Relaxed crystal structures

NiRe2O8 (C2/m), relaxed in r2SCAN+U+rVV10:
{"group": "C2/m", "cell": {"a": 9.624, "b": 5.747, "c": 5.659, "beta": 91.65}, "sites": [["Ni", "2a", 0, 0, 0], ["Re", "4i", 0.3277, 0, 0.294], ["O", "4i", 0.1483, 0, 0.2578], ["O", "4i", 0.3622, 0, 0.5924], ["O", "8j", 0.1069, 0.2506, 0.8335]]}

LiNiO2 (P21/c), relaxed in r2SCAN+U+rVV10:
{"group": "P2_1/c", "cell": {"a": 4.904, "b": 2.909, "c": 4.874, "beta": 107.61}, "sites": [["Ni", "2a", 0, 0, 0], ["Li", "2d", 0.5, 0, 0.5], ["O", "4e", 0.7746, 0.0494, 0.2527]]}

LaNiO3 (R-3c), relaxed in r2SCAN+U+rVV10:
{"group": "R-3c", "cell": {"a": 5.461, "c": 13.08}, "sites": [["La", "6a", 0, 0, 0.25], ["Ni", "6b", 0, 0, 0], ["O", "18e", 0.4482, 0, 0.25]]}

YNiO3 (R-3), relaxed in r2SCAN+U+rVV10:
{"group": "R-3", "cell": {"a": 5.385, "c": 12.431}, "sites": [["Y", "6c", 0, 0, 0.2466], ["Ni", "3a", 0, 0, 0], ["Ni", "3b", 0, 0, 0.5], ["O", "18f", 0.0129, 0.4196, 0.7503]]}

NiScO3 (R3), relaxed in r2SCAN+U+rVV10:
{"group": "R3", "cell": {"a": 5.117, "c": 13.419}, "sites": [["Ni", "3a", 0, 0, 0], ["Ni", "3a", 0, 0, 0.4925], ["Sc", "3a", 0, 0, 0.284], ["Sc", "3a", 0, 0, 0.7895], ["O", "9b", 0.0588, 0.3668, 0.0705], ["O", "9b", 0.6617, 0.9514, 0.5662]]}

Li3Ni4O7 (R3), relaxed in r2SCAN+U+rVV10:
{"group": "R3", "cell": {"a": 7.586, "c": 7.063}, "sites": [["Ni", "3a", 0, 0, 0], ["Ni", "9b", 0.0924, 0.4712, 0.3274], ["Li", "9b", 0.9031, 0.5201, 0.6587], ["O", "9b", 0.0355, 0.2402, 0.1484], ["O", "9b", 0.9271, 0.7532, 0.8244], ["O", "3a", 0, 0, 0.5268]]}

LiNiO2 (P-1), relaxed in r2SCAN+U+rVV10:
{"group": "P-1", "cell": {"a": 4.906, "b": 4.968, "c": 4.921, "alpha": 80.21, "beta": 80.33, "gamma": 119.82}, "sites": [["Ni", "1a", 0, 0, 0], ["Ni", "2i", 0.8292, 0.1665, 0.4984], ["Li", "2i", 0.6661, 0.3362, -0.0008], ["Li", "1h", 0.5, 0.5, 0.5], ["O", "2i", 0.4179, 0.066, 0.7287], ["O", "2i", 0.2124, 0.2349, 0.2483], ["O", "2i", 0.0629, 0.3803, 0.7428]]}

LiNiO2 (C2/m), relaxed in r2SCAN+U+rVV10:
{"group": "C2/m", "cell": {"a": 9.407, "b": 2.856, "c": 4.929, "beta": 101.68}, "sites": [["Li", "4i", 0.1251, 0, 0.3867], ["Ni", "4i", 0.3781, 0, 0.1319], ["O", "2a", 0, 0, 0], ["O", "2d", 0, 0.5, 0.5], ["O", "4i", 0.2417, 0, 0.7722]]}

LiNiO2 (C2), relaxed in r2SCAN+U+rVV10:
{"group": "C2", "cell": {"a": 4.97, "b": 8.418, "c": 4.988, "beta": 110.37}, "sites": [["Li", "2a", 0, 0, 0], ["Li", "2a", 0, 0.3325, 0], ["Li", "2b", 0, 0.833, 0.5], ["Ni", "2a", 0, 0.6723, 0], ["Ni", "2b", 0, 0.1693, 0.5], ["Ni", "2b", 0, 0.5021, 0.5], ["O", "4c", 0.2209, 0.3335, 0.7309], ["O", "4c", 0.2322, 0.6546, 0.7418], ["O", "4c", 0.2436, 0.512, 0.2824]]}

TlNiO3 (R3), relaxed in r2SCAN+U+rVV10:
{"group": "R3", "cell": {"a": 5.33, "c": 13.052}, "sites": [["Ni", "3a", 0, 0, 0], ["Ni", "3a", 0, 0, 0.4973], ["Tl", "3a", 0, 0, 0.26], ["Tl", "3a", 0, 0, 0.7617], ["O", "9b", 0.0791, 0.3541, 0.078], ["O", "9b", 0.6716, 0.9325, 0.5751]]}

La2NiReO6 (R-3), relaxed in r2SCAN+U+rVV10:
{"group": "R-3", "cell": {"a": 5.678, "c": 13.292}, "sites": [["Ni", "3a", 0, 0, 0], ["Re", "3b", 0, 0, 0.5], ["La", "6c", 0, 0, 0.2488], ["O", "18f", 0.5794, 0.9962, 0.2494]]}

Sr2NiReO6 (I4/m), relaxed in r2SCAN+U+rVV10:
{"group": "I4/m", "cell": {"a": 5.493, "c": 7.989}, "sites": [["Ni", "2a", 0, 0, 0], ["Re", "2b", 0, 0, 0.5], ["Sr", "4d", 0, 0.5, 0.25], ["O", "4e", 0, 0, 0.2574], ["O", "8h", 0.2953, 0.2218, 0]]}

Mg2NiReO6 (R3), relaxed in r2SCAN+U+rVV10:
{"group": "R3", "cell": {"a": 5.088, "c": 13.725}, "sites": [["Ni", "3a", 0, 0, 0], ["Re", "3a", 0, 0, 0.4946], ["Mg", "3a", 0, 0, 0.2913], ["Mg", "3a", 0, 0, 0.7925], ["O", "9b", 0.0443, 0.367, 0.0702], ["O", "9b", 0.6664, 0.9683, 0.5649]]}

Ac2NiReO6 (R-3), relaxed in r2SCAN+U+rVV10:
{"group": "R-3", "cell": {"a": 5.731, "c": 13.64}, "sites": [["Ni", "3a", 0, 0, 0], ["Re", "3b", 0, 0, 0.5], ["Ac", "6c", 0, 0, 0.2494], ["O", "18f", 0.557, 0.997, 0.2493]]}
